Relaxed surfaces of CaBi2O6 (P-31m)

Miller indices refer to the conventional cell with roughly a = 5.6 Å, c = 4.9 Å. A slab's termination, or an adsorbate's site, needn't be the most stable one. Unless it was free, the lattice is the bulk crystal's, which may come from another functional.

A (10-12) slab (20 Bi, 10 Ca and 60 O atoms), relaxed in r2SCAN with the first 32 atoms held:
90
Lattice="5.5338 0 0 0 21.621 0 0 0 26.1022" pbc="T T F"
Bi 0 9.134 11.204
Bi 0 19.944 11.204
O 0.996 0.155 11.538
O 0.996 10.966 11.538
O 1.771 5.659 11.727
O 1.771 16.47 11.727
Ca 0 2.312 11.943
Ca 0 13.123 11.943
O 3.763 9.776 12.159
O 3.763 20.587 12.159
O 4.538 4.469 12.348
O 4.538 15.28 12.348
Bi 0 6.301 12.682
Bi 0 17.112 12.682
O 0.775 8.246 12.956
O 0.775 19.057 12.956
O 1.992 2.94 13.146
O 1.992 13.75 13.146
Bi 2.767 4.885 13.42
Bi 2.767 15.695 13.42
O 3.763 6.716 13.754
O 3.763 17.527 13.754
O 4.538 1.41 13.944
O 4.538 12.22 13.944
Ca 2.767 8.874 14.159
Ca 2.767 19.684 14.159
O 0.996 5.527 14.375
O 0.996 16.337 14.375
O 1.771 0.22 14.564
O 1.771 11.031 14.564
Bi 2.767 2.052 14.898
Bi 2.767 12.863 14.898
Bi 4.825 4.333 7.231
O 4.018 13.407 7.369
O 3.646 2.543 7.527
O 1.718 6.577 7.634
Bi 5.335 15.086 7.815
O 1.816 17.011 7.761
O 0.689 3.028 8.002
Ca 5.189 0.982 8.378
O 0.968 5.849 8.42
O 2.084 11.484 8.722
O 0.8 17.092 8.664
O 1.893 0.729 8.867
O 3.785 4.847 8.934
Bi 2.834 13.397 8.996
Bi 2.49 2.987 9.214
O 3.785 15.315 9.245
O 0.938 14.119 9.353
O 4.44 9.682 9.527
O 4.491 20.552 9.459
Ca 2.804 6.692 9.769
Ca 2.779 17.416 9.847
O 1.741 8.719 10.138
O 1.78 19.543 10.161
O 4.024 1.534 10.416
Bi 2.776 10.542 10.425
Bi 2.787 21.405 10.437
O 3.61 12.547 10.726
O 4.804 7.15 10.939
O 4.775 17.982 10.942
O 3.497 4.036 15.163
O 3.526 14.825 15.16
O 4.691 20.26 15.377
Bi 5.524 0.644 15.677
O 4.276 9.652 15.686
Bi 5.514 11.402 15.665
O 0.987 13.264 15.941
O 1.026 2.467 15.964
Ca 5.497 4.494 16.333
Ca 5.522 15.391 16.255
O 3.861 1.504 16.575
O 3.81 12.255 16.643
O 1.829 18.688 16.749
Bi 0.277 8.199 16.888
O 4.515 17.492 16.857
Bi 5.466 19.41 17.107
O 4.516 6.339 17.168
O 0.874 10.457 17.236
O 1.967 15.715 17.438
O 0.683 21.323 17.38
O 1.799 5.337 17.682
Ca 3.112 10.204 17.724
O 2.078 8.158 18.1
O 0.951 15.796 18.341
Bi 2.966 17.721 18.287
O 1.049 4.609 18.468
O 4.655 8.643 18.575
O 4.283 19.4 18.733
Bi 3.476 6.853 18.871

A (2-1-12) slab (12 Bi, 6 Ca and 36 O atoms), relaxed in r2SCAN with the first 21 atoms held:
54
Lattice="7.4579 0 0 0 9.5849 0 0 0 26.1495" pbc="T T F"
O 1.868 4.792 11.071
O 1.703 1.725 11.22
O 1.703 7.859 11.22
Ca 3.352 0 11.559
Bi 7.081 1.597 11.559
Bi 7.081 7.987 11.559
O 5 1.725 11.897
O 5 7.859 11.897
O 4.836 4.792 12.046
O 7.272 0 12.926
O 7.108 3.067 13.075
O 7.108 6.518 13.075
Bi 5.028 3.195 13.414
Ca 1.299 4.792 13.414
Bi 5.028 6.39 13.414
O 2.947 3.067 13.752
O 2.947 6.518 13.752
O 2.783 0 13.901
O 5.219 4.792 14.781
O 5.055 1.725 14.93
O 5.055 7.859 14.93
O 5.594 9.584 7.412
Bi 4.003 1.611 7.865
Bi 4.003 7.974 7.865
Ca 0.244 0 8.125
O 1.733 1.788 8.099
O 1.733 7.797 8.1
O 1.361 4.792 8.37
O 3.61 0 9.182
O 3.847 3.123 9.386
O 3.847 6.461 9.385
Bi 1.72 3.192 9.652
Bi 1.72 6.393 9.652
Ca 5.416 4.792 9.893
O 7.035 2.981 9.961
O 7.035 6.603 9.963
O 6.827 0 10.224
Ca 6.694 0.018 15.172
Bi 2.979 1.584 15.293
Bi 2.961 8.013 15.297
O 0.9 1.641 15.689
O 0.73 4.677 15.704
O 0.845 7.944 15.678
O 3.336 0.001 16.592
O 3.052 3.042 16.83
O 2.868 6.564 16.812
Ca 4.574 4.962 17.018
Bi 0.726 6.298 16.995
Bi 0.974 3.18 17.217
O 6.279 6.438 17.472
O 6.107 3.23 17.598
O 6.167 1.903 17.974
O 1.329 4.882 18.419
O 7.273 1.789 18.727
